Relaxed structures: Fd-3m ScNi2(100) on I41/a ZrGeO4(001)

1 cell of ScNi2(100) on 1 of ZrGeO4(001), with [011] along [100]; the film is strained by +0.7% and +0.7% in the plane and −0.6% along its normal. The learned potential PET-MAD placed the film on the substrate, for up to three pairs of terminations. DFT then relaxed up to 6 Å on each side of the interface, with the rest of the substrate held and the rest of the film rigid, and the same atoms of each slab alone.

The interface (7 Ge, 14 Ni, 28 O, 7 Sc and 7 Zr atoms), relaxed in r2SCAN+rVV10:
63
Lattice="4.8685 0 0 0 4.8685 0 0 0 43.2" pbc="T T F"
O 1.043 1.234 6.784
O 3.822 3.633 6.784
Ge 0 4.867 7.518
Zr 2.433 2.433 7.745
O 3.622 0.885 8.456
O 1.246 3.982 8.455
O 1.318 1.591 9.485
O 3.55 3.276 9.485
Ge 0 2.434 10.31
Zr 2.434 4.867 10.3
O 4.026 1.128 11.161
O 0.843 3.741 11.16
O 1.594 1.137 12.083
O 3.275 3.732 12.083
Zr 0 0 12.951
Ge 2.434 2.434 12.951
O 3.732 1.594 13.819
O 1.137 3.275 13.819
O 1.137 0.84 14.721
O 3.732 4.028 14.721
Ge 2.434 0 15.589
Zr 0 2.434 15.589
O 3.275 1.297 16.457
O 1.594 3.571 16.457
O 0.84 1.297 17.359
O 4.028 3.571 17.359
Ge 0 0 18.227
Zr 2.434 2.434 18.227
O 3.571 0.84 19.095
O 1.297 4.028 19.095
O 1.323 1.596 20.011
O 3.577 3.288 19.997
Ge 0.011 2.445 20.826
Zr 2.442 4.866 20.897
O 4.067 1.12 21.652
O 0.853 3.696 21.742
O 1.679 1.084 22.745
O 3.278 3.744 22.681
Zr 4.839 0.047 23.345
Ge 2.382 2.509 23.773
O 4.009 1.737 24.226
O 4.697 4.382 25.378
Sc 0.347 2.481 25.693
Ni 2.727 1.404 26.498
Ni 2.946 3.906 26.515
Sc 0.48 0.067 27.321
Ni 4.103 2.529 28.148
Ni 1.68 2.645 28.145
Sc 2.896 0.177 28.976
Ni 0.482 1.39 29.841
Ni 0.445 3.806 29.847
Sc 2.897 2.605 30.696
Ni 1.679 0.169 31.524
Ni 4.114 0.17 31.527
Sc 0.462 2.606 32.383
Ni 2.896 1.378 33.212
Ni 2.896 3.832 33.215
Sc 0.462 0.173 34.078
Ni 1.679 2.606 34.853
Ni 4.111 2.605 34.854
Sc 2.895 0.174 35.849
Ni 0.461 1.341 36.41
Ni 0.46 3.882 36.403

The strained slab of Fd-3m ScNi2(100) alone (14 Ni and 7 Sc atoms), relaxed in r2SCAN+rVV10:
21
Lattice="4.8685 0 0 0 4.8685 0 0 0 24" pbc="T T F"
Sc 0.462 2.612 6.653
Ni 2.896 1.335 7.433
Ni 2.895 3.888 7.433
Sc 0.461 0.177 8.356
Ni 1.672 2.612 9.043
Ni 4.119 2.612 9.043
Sc 2.896 0.178 9.954
Ni 0.461 1.404 10.782
Ni 0.461 3.82 10.782
Sc 2.895 2.612 11.628
Ni 1.678 0.178 12.464
Ni 4.113 0.178 12.467
Sc 0.461 2.614 13.323
Ni 2.895 1.386 14.152
Ni 2.895 3.84 14.155
Sc 0.461 0.181 15.018
Ni 1.679 2.614 15.793
Ni 4.11 2.613 15.794
Sc 2.894 0.183 16.789
Ni 0.459 3.891 17.343
Ni 0.46 1.35 17.35

The interface (7 Ge, 14 Ni, 28 O, 7 Sc and 7 Zr atoms), relaxed in r2SCAN+rVV10:
63
Lattice="4.8685 0 0 0 4.8685 0 0 0 43.2" pbc="T T F"
O 1.043 1.234 6.556
O 3.822 3.633 6.556
Ge 0 4.867 7.29
Zr 2.433 2.433 7.518
O 3.622 0.885 8.228
O 1.246 3.982 8.228
O 1.318 1.591 9.258
O 3.55 3.276 9.258
Ge 0 2.434 10.082
Zr 2.434 4.867 10.073
O 4.026 1.128 10.934
O 0.843 3.741 10.933
O 1.594 1.137 11.855
O 3.275 3.732 11.855
Zr 0 0 12.723
Ge 2.434 2.434 12.723
O 3.732 1.594 13.591
O 1.137 3.275 13.591
O 1.137 0.84 14.494
O 3.732 4.028 14.494
Ge 2.434 0 15.362
Zr 0 2.434 15.362
O 3.275 1.297 16.23
O 1.594 3.571 16.23
O 0.84 1.297 17.132
O 4.028 3.571 17.132
Ge 0 0 18
Zr 2.434 2.434 18
O 3.571 0.84 18.868
O 1.297 4.028 18.868
O 1.324 1.598 19.793
O 3.586 3.292 19.76
Ge 0.008 2.447 20.611
Zr 2.451 4.864 20.66
O 4.052 1.124 21.427
O 0.862 3.697 21.527
O 3.28 3.72 22.41
O 1.649 1.125 22.547
Zr 4.835 0.029 23.143
Ge 2.386 2.51 23.496
O 3.931 1.639 24.025
O 4.762 4.212 25.054
Ni 1.641 3.486 25.424
Sc 4.031 2.467 25.868
Ni 0.334 0.011 26.889
Ni 2.713 4.829 27.101
Sc 1.614 2.359 27.813
Ni 4.079 1.25 28.594
Ni 4.077 3.683 28.655
Sc 1.61 4.839 29.463
Ni 0.389 2.433 30.334
Ni 2.844 2.426 30.304
Sc 4.058 0.006 31.163
Ni 1.623 1.216 31.995
Ni 1.623 3.667 31.997
Sc 4.028 2.44 32.84
Ni 0.415 0.008 33.717
Ni 2.853 0.008 33.711
Sc 1.549 2.441 34.468
Ni 4.061 1.254 35.366
Ni 4.059 3.626 35.365
Sc 1.565 0.006 36.21
Ni 2.454 2.439 36.666

The strained slab of Fd-3m ScNi2(100) alone (14 Ni and 7 Sc atoms), relaxed in r2SCAN+rVV10:
21
Lattice="4.8685 0 0 0 4.8685 0 0 0 25.6" pbc="T T F"
Ni 1.664 3.333 7.283
Sc 4.098 2.369 7.726
Ni 0.487 0.024 8.589
Ni 2.837 0.026 8.591
Sc 1.663 2.389 9.491
Ni 4.098 1.234 10.233
Ni 4.097 3.682 10.23
Sc 1.661 4.854 11.141
Ni 0.432 2.458 11.962
Ni 2.891 2.457 11.956
Sc 4.096 0.028 12.802
Ni 1.661 1.238 13.635
Ni 1.661 3.69 13.636
Sc 4.066 2.463 14.479
Ni 2.891 0.031 15.35
Ni 0.454 0.031 15.356
Sc 1.587 2.463 16.107
Ni 4.098 1.277 17.006
Ni 4.097 3.648 17.004
Sc 1.603 0.029 17.849
Ni 2.492 2.461 18.305

The interface (7 Ge, 14 Ni, 28 O, 7 Sc and 7 Zr atoms), relaxed in r2SCAN+rVV10:
63
Lattice="4.8685 0 0 0 4.8685 0 0 0 43.2" pbc="T T F"
O 1.043 1.234 6.7
O 3.822 3.633 6.7
Ge 0 4.867 7.434
Zr 2.433 2.433 7.662
O 3.622 0.885 8.372
O 1.246 3.982 8.372
O 1.318 1.591 9.402
O 3.55 3.276 9.402
Ge 0 2.434 10.226
Zr 2.434 4.867 10.217
O 4.026 1.128 11.078
O 0.843 3.741 11.077
O 1.594 1.137 11.999
O 3.275 3.732 11.999
Zr 0 0 12.867
Ge 2.434 2.434 12.867
O 3.732 1.594 13.735
O 1.137 3.275 13.735
O 1.137 0.84 14.638
O 3.732 4.028 14.638
Ge 2.434 0 15.505
Zr 0 2.434 15.505
O 3.275 1.297 16.373
O 1.594 3.571 16.373
O 0.84 1.297 17.276
O 4.028 3.571 17.276
Ge 0 0 18.144
Zr 2.434 2.434 18.144
O 3.571 0.84 19.012
O 1.297 4.028 19.012
O 1.324 1.595 19.929
O 3.588 3.291 19.909
Ge 0.012 2.441 20.755
Zr 2.454 4.866 20.806
O 4.059 1.118 21.572
O 0.868 3.691 21.669
O 3.283 3.702 22.573
O 1.669 1.143 22.663
Zr 4.865 0.013 23.282
Ge 2.435 2.48 23.668
O 3.945 1.576 24.214
O 4.775 4.041 25.082
Ni 1.744 3.597 25.618
Ni 1.89 1.199 25.859
Sc 4.262 2.393 26.078
Ni 3.016 4.686 27.416
Ni 0.632 4.766 27.397
Sc 1.843 2.313 28.107
Ni 4.247 1.092 29.014
Ni 4.284 3.513 29.02
Sc 1.824 4.745 29.813
Ni 0.61 2.293 30.703
Ni 3.05 2.306 30.702
Sc 4.264 4.734 31.524
Ni 1.83 1.076 32.385
Ni 1.831 3.523 32.383
Sc 4.266 2.301 33.19
Ni 0.619 4.733 34.112
Ni 3.042 4.734 34.112
Sc 1.831 2.303 34.815
Ni 4.267 1.135 35.719
Ni 4.264 3.464 35.723
Sc 1.828 4.737 36.515

The strained slab of Fd-3m ScNi2(100) alone (14 Ni and 7 Sc atoms), relaxed in r2SCAN+rVV10:
21
Lattice="4.8685 0 0 0 4.8685 0 0 0 24" pbc="T T F"
Ni 1.943 1.123 6.637
Ni 1.943 3.471 6.637
Sc 4.378 2.297 7.187
Ni 0.732 4.731 8.19
Ni 3.155 4.731 8.19
Sc 1.944 2.297 8.971
Ni 4.378 1.072 9.831
Ni 4.378 3.522 9.83
Sc 1.943 4.732 10.703
Ni 0.723 2.297 11.525
Ni 3.164 2.297 11.525
Sc 4.377 4.732 12.361
Ni 1.944 1.074 13.221
Ni 1.944 3.521 13.219
Sc 4.379 2.299 14.026
Ni 0.732 4.731 14.948
Ni 3.155 4.732 14.948
Sc 1.944 2.301 15.651
Ni 4.381 1.132 16.556
Ni 4.377 3.462 16.559
Sc 1.941 4.735 17.351
